Ag2HfSO6 (R3)

This crystal was derived from Ag2HfTeO6 (R3; itself a constructed crystal) by replacing Te by S.

Method
The geometry is from HSE06 (VASP, 520 eV cutoff) under symmetry constraints. Values from r2SCAN (VASP) and the machine-learned potential SevenNet-l3i5 follow a separate relaxation.

Computing times, on virtual CPUs of a shared Intel Xeon server
Method | k-points | One run
HSE06 (VASP) | 3×3×3 | 3 min on 16 CPUs
r2SCAN (VASP) | 5×5×5 | 3.4 min on 1 CPU
TPSS (VASP) | 5×5×5 | 4.4 min on 1 CPU
r2SCANh (VASP) | 3×3×3 | 2.8 min on 8 CPUs
SevenNet-l3i5 | n/a | under 1 s on 1 CPU
One run is the wall time to compute the 10-atom cell from scratch, at fixed geometry with those k-points, plus any analysis of its bands, orbitals and charges, which differs between methods. Semilocal runs correct the energies, forces and stresses of HSE06 (VASP) for a coarse k-mesh, and a single run's time leaves them out.

A machine-learned potential finds that this structure, once disturbed, distorts and gains at least 17 meV per atom. The formation energy's elemental references include the S8 molecule. Optical values are for the mean permittivity over polarisations, from direct transitions, broadened by 0.1 eV or more, and lack excitons, local fields and phonons. They have a k-mesh of their own (8×8×8), which can leave them a few per cent off. For HSE06 they come from its own bands, often on a coarser mesh. The onset of absorption is not the band gap. In tests on known crystals, it was typically 23% too low in PBEsol and 8% too low in r2SCAN, but 9% too high with the hybrid HSE06. In tests on transparent crystals, the index at 589 nm was typically 11% too high in PBEsol and 6% too high in r2SCAN, and 3 or 4% off with the hybrid HSE06. The HSE06 k-mesh is coarse, which can put its gap about 0.05 eV off.

Structure
The crystal is trigonal (R3). Its primitive cell in POSCAR format:
Ag2HfSO6
1.0
2.5624 1.4794 5.4689
-2.5624 1.4794 5.4689
0 -2.9589 5.4689
O Ag S Hf
6 2 1 1
Direct
0.1585 0.8684 0.3973
0.8684 0.3973 0.1585
0.3973 0.1585 0.8684
0.9784 0.2885 0.5103
0.2885 0.5103 0.9784
0.5103 0.9784 0.2885
0.0057 0.0057 0.0057
0.7306 0.7306 0.7306
0.2027 0.2027 0.2027
0.5293 0.5293 0.5293

Hf has 6 O at 2.06 to 2.08 Å; S has 6 O at 1.65 to 1.69 Å.

Properties
Property | HSE06 | r2SCAN | SevenNet-l3i5
Band gap (eV) | 2.37 | 1.10 | n/a
Formation energy (eV/atom) | −1.376 | −1.458 | n/a
Volume per atom (Å³) | 12.44 | 12.27 | 13.17
Onset of strong absorption (10 per μm), in eV | 4.71 | 3.36 | n/a
Reflectance at 589 nm (%) | 10.3 | 14.8 | n/a
Refractive index at 589 nm | 1.94 | 2.25 | n/a

In HSE06 the gap is indirect.

Stability
At 0 K, SevenNet-l3i5 finds it unstable against strain.